Relaxed structures: P63/mmc WS2(0001) on Pm-3m RbAu(110)

8 cells of WS2(0001) on 3 of RbAu(110), with [1-100] along [1-10]; the film is strained by +4.3% and −4.2% in the plane and +0.5% along its normal. The learned potential PET-MAD placed the film on the substrate, for up to three pairs of terminations. DFT then relaxed up to 6 Å on each side of the interface, with the rest of the substrate held and the rest of the film rigid, and the same atoms of each slab alone.

The strained slab of P63/mmc WS2(0001) alone (64 S and 32 W atoms), relaxed in r2SCAN+rVV10:
96
Lattice="0 5.7226 0 -12.1395 0 0 0 0 35.84" pbc="T T F"
S -10.41 1.491 7.041
S -7.374 1.491 7.042
S -4.34 1.491 7.041
S -1.304 1.491 7.041
S -11.926 4.352 7.041
S -8.892 4.352 7.042
S -5.857 4.352 7.042
S -2.822 4.352 7.042
W -11.928 0.521 8.606
W -8.894 0.521 8.606
W -5.859 0.521 8.605
W -2.824 0.522 8.606
W -10.411 3.382 8.606
W -7.376 3.382 8.606
W -4.341 3.382 8.606
W -1.306 3.382 8.606
S -10.411 1.497 10.169
S -7.375 1.497 10.168
S -4.341 1.497 10.168
S -1.305 1.497 10.169
S -11.928 4.359 10.168
S -8.893 4.358 10.168
S -5.859 4.358 10.168
S -2.823 4.359 10.168
S -11.937 0.488 13.238
S -8.902 0.488 13.238
S -5.867 0.488 13.238
S -2.832 0.488 13.238
S -10.419 3.349 13.238
S -7.384 3.349 13.238
S -4.349 3.349 13.238
S -1.315 3.349 13.238
W -10.419 1.462 14.8
W -7.384 1.462 14.8
W -4.349 1.462 14.8
W -1.314 1.462 14.8
W -11.937 4.323 14.8
W -8.902 4.323 14.8
W -5.867 4.323 14.8
W -2.832 4.323 14.8
S -11.937 0.49 16.363
S -8.902 0.49 16.363
S -5.867 0.49 16.363
S -2.832 0.49 16.363
S -10.419 3.351 16.363
S -7.384 3.351 16.363
S -4.349 3.351 16.363
S -1.314 3.351 16.363
S -10.417 1.461 19.476
S -7.382 1.461 19.476
S -4.347 1.461 19.476
S -1.313 1.461 19.476
S -11.935 4.323 19.476
S -8.9 4.323 19.476
S -5.865 4.323 19.476
S -2.83 4.323 19.476
W -11.935 0.488 21.038
W -8.9 0.488 21.038
W -5.865 0.488 21.038
W -2.831 0.488 21.038
W -10.418 3.349 21.038
W -7.383 3.349 21.038
W -4.348 3.349 21.038
W -1.313 3.349 21.038
S -10.417 1.46 22.602
S -7.382 1.46 22.602
S -4.347 1.46 22.602
S -1.312 1.46 22.602
S -11.934 4.321 22.602
S -8.9 4.321 22.602
S -5.865 4.321 22.602
S -2.83 4.321 22.602
S -11.942 0.456 25.673
S -8.907 0.456 25.673
S -5.872 0.456 25.673
S -2.837 0.456 25.673
S -10.425 3.317 25.673
S -7.39 3.317 25.673
S -4.355 3.317 25.673
S -1.32 3.317 25.673
W -10.425 1.429 27.236
W -7.39 1.429 27.236
W -4.355 1.429 27.236
W -1.32 1.429 27.236
W -11.942 4.291 27.236
W -8.908 4.291 27.236
W -5.873 4.291 27.236
W -2.838 4.291 27.236
S -11.941 0.46 28.799
S -8.906 0.46 28.799
S -5.871 0.46 28.799
S -2.836 0.46 28.799
S -10.424 3.321 28.799
S -7.389 3.321 28.799
S -4.354 3.321 28.799
S -1.319 3.321 28.799
